Relaxed structures from a DFT study of AlMe adsorbed on bare Cu(111)

They can include metastable forms and reference structures, such as a clean host or a free molecule. Learned potentials proposed many of the starting structures, and made any amorphous part.

A slab (AlCCu64H3), relaxed in r2SCAN+rVV10 with the first 32 atoms held:
69
Lattice="10.07 0 0 -5.035 8.7209 0 0 0 23" pbc="T T F"
Cu 0 1.454 5
Cu 2.518 1.454 5
Cu 5.035 1.454 5
Cu 7.553 1.454 5
Cu -1.259 3.634 5
Cu 1.259 3.634 5
Cu 3.776 3.634 5
Cu 6.294 3.634 5
Cu -2.518 5.814 5
Cu 0 5.814 5
Cu 2.518 5.814 5
Cu 5.035 5.814 5
Cu -3.776 7.994 5
Cu -1.259 7.994 5
Cu 1.259 7.994 5
Cu 3.776 7.994 5
Cu 1.259 0.727 7.056
Cu 3.776 0.727 7.056
Cu 6.294 0.727 7.056
Cu 8.811 0.727 7.056
Cu 0 2.907 7.056
Cu 2.518 2.907 7.056
Cu 5.035 2.907 7.056
Cu 7.553 2.907 7.056
Cu -1.259 5.087 7.056
Cu 1.259 5.087 7.056
Cu 3.776 5.087 7.056
Cu 6.294 5.087 7.056
Cu -2.518 7.267 7.056
Cu 0 7.267 7.056
Cu 2.518 7.267 7.056
Cu 5.035 7.267 7.056
Cu 2.482 0.02 9.106
Cu 5.002 0.019 9.096
Cu 7.519 0.02 9.081
Cu 10.034 0.024 9.096
Cu 1.222 2.202 9.1
Cu 3.741 2.201 9.106
Cu 6.262 2.197 9.111
Cu 8.774 2.199 9.111
Cu -0.035 4.383 9.111
Cu 2.479 4.38 9.096
Cu 4.997 4.386 9.114
Cu 7.518 4.38 9.107
Cu -1.289 6.56 9.111
Cu 1.224 6.56 9.081
Cu 3.741 6.561 9.08
Cu 6.253 6.561 9.114
Cu -0.039 1.483 11.145
Cu 2.472 1.48 11.14
Cu 4.989 1.479 11.14
Cu -1.303 3.659 11.144
Cu 1.213 3.653 11.145
Cu 3.731 3.655 11.141
Cu 6.252 3.659 11.139
Cu -2.561 5.837 11.139
Cu 2.472 5.815 11.122
Cu -3.818 8.023 11.141
Cu -1.304 8.022 11.14
Cu 1.201 8.028 11.129
Cu 3.752 8.033 11.122
Cu 7.51 1.467 11.166
Cu -0.033 5.844 11.166
Cu 4.977 5.847 11.174
Al 2.495 7.28 13.028
C 2.486 7.284 14.967
H 3.192 6.549 15.361
H 1.493 7.04 15.352
H 2.767 8.266 15.355

A slab (AlCCu64H3), relaxed in rev-vdW-DF2 with the first 32 atoms held:
69
Lattice="10.204 0 0 -5.102 8.8369 0 0 0 23.3059" pbc="T T F"
Cu 0 1.473 5.066
Cu 2.551 1.473 5.066
Cu 5.102 1.473 5.066
Cu 7.653 1.473 5.066
Cu -1.276 3.682 5.066
Cu 1.276 3.682 5.066
Cu 3.826 3.682 5.066
Cu 6.378 3.682 5.066
Cu -2.551 5.891 5.066
Cu 0 5.891 5.066
Cu 2.551 5.891 5.066
Cu 5.102 5.891 5.066
Cu -3.826 8.1 5.066
Cu -1.276 8.1 5.066
Cu 1.276 8.1 5.066
Cu 3.826 8.1 5.066
Cu 1.276 0.737 7.15
Cu 3.826 0.737 7.15
Cu 6.378 0.737 7.15
Cu 8.928 0.737 7.15
Cu 0 2.946 7.15
Cu 2.551 2.946 7.15
Cu 5.102 2.946 7.15
Cu 7.653 2.946 7.15
Cu -1.276 5.155 7.15
Cu 1.276 5.155 7.15
Cu 3.826 5.155 7.15
Cu 6.378 5.155 7.15
Cu -2.551 7.364 7.15
Cu 0 7.364 7.15
Cu 2.552 7.364 7.15
Cu 5.102 7.364 7.15
Cu 2.518 0.019 9.223
Cu 5.073 0.017 9.216
Cu 7.622 0.018 9.2
Cu 10.171 0.023 9.214
Cu 1.241 2.229 9.218
Cu 3.794 2.228 9.223
Cu 6.348 2.225 9.229
Cu 8.894 2.227 9.229
Cu -0.033 4.439 9.229
Cu 2.515 4.436 9.214
Cu 5.067 4.442 9.232
Cu 7.621 4.437 9.226
Cu -1.304 6.645 9.229
Cu 1.244 6.646 9.2
Cu 3.794 6.646 9.198
Cu 6.34 6.646 9.232
Cu -0.034 1.501 11.293
Cu 2.511 1.496 11.289
Cu 5.061 1.496 11.288
Cu 7.615 1.485 11.312
Cu -1.315 3.705 11.295
Cu 1.234 3.698 11.293
Cu 3.787 3.7 11.289
Cu 6.34 3.705 11.288
Cu -2.59 5.912 11.288
Cu -0.03 5.918 11.311
Cu 2.51 5.886 11.268
Cu 5.05 5.922 11.319
Cu -3.862 8.126 11.289
Cu -1.316 8.125 11.288
Cu 1.22 8.132 11.281
Cu 3.811 8.139 11.267
Al 2.544 7.37 13.181
C 2.547 7.371 15.133
H 3.405 6.801 15.519
H 1.625 6.913 15.523
H 2.612 8.399 15.52

A slab (AlCCu64H3), relaxed in vdW-DF2 with the first 32 atoms held:
69
Lattice="10.6168 0 0 -5.3084 9.1944 0 0 0 24.2489" pbc="T T F"
Cu 0 1.533 5.271
Cu 2.655 1.533 5.271
Cu 5.308 1.533 5.271
Cu 7.963 1.533 5.271
Cu -1.327 3.831 5.271
Cu 1.327 3.831 5.271
Cu 3.981 3.831 5.271
Cu 6.636 3.831 5.271
Cu -2.655 6.13 5.271
Cu 0 6.13 5.271
Cu 2.655 6.13 5.271
Cu 5.308 6.13 5.271
Cu -3.981 8.428 5.271
Cu -1.327 8.428 5.271
Cu 1.327 8.428 5.271
Cu 3.981 8.428 5.271
Cu 1.327 0.766 7.439
Cu 3.981 0.766 7.439
Cu 6.636 0.766 7.439
Cu 9.289 0.766 7.439
Cu 0 3.065 7.439
Cu 2.655 3.065 7.439
Cu 5.308 3.065 7.439
Cu 7.963 3.065 7.439
Cu -1.327 5.363 7.439
Cu 1.327 5.363 7.439
Cu 3.981 5.363 7.439
Cu 6.636 5.363 7.439
Cu -2.655 7.662 7.439
Cu 0 7.662 7.439
Cu 2.655 7.662 7.439
Cu 5.308 7.662 7.439
Cu 2.627 0.016 9.59
Cu 5.293 0.009 9.589
Cu 7.939 0.012 9.576
Cu 10.584 0.018 9.589
Cu 1.298 2.315 9.584
Cu 3.954 2.314 9.59
Cu 6.612 2.311 9.597
Cu 9.263 2.315 9.599
Cu -0.027 4.612 9.599
Cu 2.622 4.617 9.59
Cu 5.279 4.617 9.599
Cu 7.938 4.611 9.594
Cu -1.349 6.91 9.597
Cu 1.305 6.91 9.576
Cu 3.953 6.912 9.571
Cu 6.604 6.912 9.599
Cu 5.275 1.553 11.746
Cu 3.956 3.837 11.749
Cu 6.611 3.848 11.75
Cu -2.681 6.143 11.75
Cu -3.999 8.447 11.749
Cu -1.361 8.447 11.746
Cu 2.626 1.549 11.751
Cu 7.936 1.548 11.763
Cu -0.019 1.558 11.755
Cu -1.356 3.848 11.76
Cu 1.295 3.834 11.755
Cu -0.027 6.145 11.763
Cu 2.625 6.099 11.754
Cu 5.277 6.148 11.771
Cu 1.267 8.463 11.77
Cu 3.993 8.469 11.754
Al 2.655 7.662 13.657
C 2.654 7.664 15.627
H 1.808 7.089 16.013
H 3.575 7.221 16.015
H 2.577 8.685 16.011

A slab (AlCCu64H3), relaxed in RPBE with the first 32 atoms held:
69
Lattice="10.3882 0 0 -5.1941 8.9965 0 0 0 23.7268" pbc="T T F"
Cu 0 1.5 5.158
Cu 2.598 1.5 5.158
Cu 5.194 1.5 5.158
Cu 7.792 1.5 5.158
Cu -1.299 3.749 5.158
Cu 1.299 3.749 5.158
Cu 3.895 3.749 5.158
Cu 6.493 3.749 5.158
Cu -2.598 5.998 5.158
Cu 0 5.998 5.158
Cu 2.598 5.998 5.158
Cu 5.194 5.998 5.158
Cu -3.895 8.247 5.158
Cu -1.299 8.247 5.158
Cu 1.299 8.247 5.158
Cu 3.895 8.247 5.158
Cu 1.299 0.75 7.279
Cu 3.895 0.75 7.279
Cu 6.493 0.75 7.279
Cu 9.089 0.75 7.279
Cu 0 2.999 7.279
Cu 2.598 2.999 7.279
Cu 5.194 2.999 7.279
Cu 7.792 2.999 7.279
Cu -1.299 5.248 7.279
Cu 1.299 5.248 7.279
Cu 3.895 5.248 7.279
Cu 6.493 5.248 7.279
Cu -2.598 7.497 7.279
Cu 0 7.497 7.279
Cu 2.598 7.497 7.279
Cu 5.194 7.497 7.279
Cu 2.563 0.019 9.386
Cu 5.166 0.016 9.381
Cu 7.759 0.018 9.364
Cu 10.351 0.022 9.38
Cu 1.262 2.27 9.38
Cu 3.862 2.269 9.386
Cu 6.463 2.265 9.393
Cu 9.054 2.268 9.393
Cu -0.034 4.52 9.393
Cu 2.559 4.519 9.38
Cu 5.157 4.524 9.396
Cu 7.758 4.517 9.389
Cu -1.328 6.766 9.393
Cu 1.267 6.766 9.364
Cu 3.86 6.768 9.362
Cu 6.452 6.766 9.396
Cu -0.036 1.529 11.487
Cu 2.554 1.524 11.482
Cu 5.15 1.524 11.482
Cu 7.752 1.511 11.51
Cu -1.341 3.773 11.489
Cu 1.255 3.765 11.487
Cu 3.853 3.767 11.484
Cu 6.453 3.773 11.482
Cu -2.638 6.02 11.482
Cu -0.03 6.026 11.51
Cu 2.553 5.995 11.473
Cu 5.137 6.03 11.52
Cu -3.933 8.274 11.484
Cu -1.342 8.273 11.482
Cu 1.243 8.278 11.487
Cu 3.876 8.287 11.473
Al 2.59 7.502 13.404
C 2.589 7.502 15.375
H 2.402 6.49 15.765
H 3.559 7.846 15.765
H 1.806 8.17 15.765

The free adsorbate (AlCH3), relaxed in rev-vdW-DF2:
5
AlCH3
Al 0.653 -1.725 0
C -0.054 0.142 0
H -0.31 0.486 -1.018
H 0.68 0.86 0.407
H -0.969 0.237 0.611

The free adsorbate (AlCH3), relaxed in vdW-DF2:
5
AlCH3
Al 0.657 -1.738 0.001
C -0.056 0.147 0
H -0.31 0.489 -1.012
H 0.674 0.861 0.404
H -0.966 0.24 0.607

The free adsorbate (AlCH3), relaxed in RPBE:
5
AlCH3
Al 0.657 -1.735 0
C -0.055 0.144 0
H -0.311 0.488 -1.019
H 0.68 0.863 0.408
H -0.971 0.24 0.612
